Relaxed point defects in TaZn2Cu3O6 (C2/m)

Each is one defect in a periodic cell, named by the atoms that it adds and removes. Nearby atoms may have rearranged, and its site needn't be the most stable one. Unless it was free, the lattice is the bulk crystal's, which may come from another functional.

Cu in place of one O atom (Cu25O47Ta8Zn16, charge +2, atomic moments summing to 0.8 μB), loosely relaxed in r2SCAN:
96
Lattice="10.7092 0 -0.0046 -1.786 9.252 5.7835 -1.786 -9.252 5.7835" pbc="T T T"
O 1.696 -0.004 1.013
O 7.062 0.018 1.039
O 4.514 -1.44 1.069
O 9.887 -1.43 1.083
O 4.513 1.492 1.062
O 9.889 1.455 1.056
Cu 0.848 2.3 1.855
Cu 1.843 -3.015 2.801
Cu 1.793 0.017 2.849
Cu -0.727 4.432 2.826
Cu 4.468 -4.553 2.924
Cu 7.136 -3.118 2.888
Cu 4.428 -1.562 2.894
Cu -0.885 -1.499 2.923
Cu 7.196 0.026 2.867
Cu 9.56 1.418 2.895
Cu 4.384 1.632 2.88
Cu 7.178 3.067 2.901
Cu 2.42 3.447 2.97
O 1.791 -3.045 4.629
O 7.005 -6.108 4.683
O -0.772 -4.649 4.736
O 7.094 -3.174 4.719
O 4.423 -1.465 4.725
O 1.89 0.026 4.684
O 7.248 0.011 4.699
O -0.957 1.472 4.728
O 4.407 1.506 4.71
O 7.103 3.158 4.723
O -0.728 4.553 4.669
O 4.6 4.662 4.678
O 1.77 6.073 4.702
O 1.62 -6.14 4.81
O 4.523 -4.591 4.764
O -0.895 -1.491 4.763
O 1.827 3.168 4.779
O 7.128 6.134 4.751
Zn 8.84 -6.141 5.454
Ta 1.001 -4.443 5.575
Zn 6.253 -1.525 5.724
Zn 0.89 1.562 5.706
Zn 0.924 7.691 5.718
Zn 0.896 -7.733 5.822
Zn 6.218 -7.706 5.761
Zn 3.573 -6.162 5.813
Ta 6.23 -4.604 5.811
Zn -1.792 -3.088 5.817
Ta 3.579 0.049 5.751
Ta 8.919 0 5.789
Zn 6.259 1.548 5.768
Zn -1.781 3.08 5.781
Ta 0.905 4.592 5.794
Ta 6.259 4.638 5.766
Zn -1.763 6.116 5.755
Zn 3.571 6.169 5.773
Zn 6.226 7.713 5.819
Zn 3.646 -3.022 5.862
Zn 0.898 -1.444 5.859
Zn 3.583 3.109 5.892
O 7.979 -4.675 6.781
O 2.56 -4.595 6.798
O 0.084 -3.231 6.818
O 2.712 -1.464 6.822
O 8.075 -1.484 6.822
O 5.271 0.009 6.81
O -0.086 0.055 6.847
O 8.076 1.456 6.848
O 5.405 3.17 6.823
O 7.97 4.62 6.829
O 0.039 6.126 6.766
O 5.408 6.09 6.841
O 5.413 -6.087 6.86
O 5.447 -3.141 6.886
O 2.716 1.441 6.858
O 0.05 3.178 6.885
O 2.603 4.677 6.876
Cu 2.737 -4.562 8.63
Cu 7.975 -1.522 8.64
Cu 5.344 0.004 8.644
Cu 5.272 3.099 8.641
Cu 0.045 -3.25 8.652
Cu 5.38 -3.016 8.709
Cu 2.696 -1.49 8.662
Cu 0.011 0.107 8.675
Cu -2.663 1.507 8.68
Cu 2.616 1.516 8.682
Cu -0.102 3.041 8.723
Cu -2.603 4.591 8.663
O -2.733 -1.503 10.47
O 2.627 -1.453 10.496
O 0.084 0.009 10.502
O 5.424 0.013 10.483
O -2.727 1.485 10.52
O 2.591 1.508 10.514
Ta 7.109 -0.08 11.478
Ta 1.776 -0.005 11.556
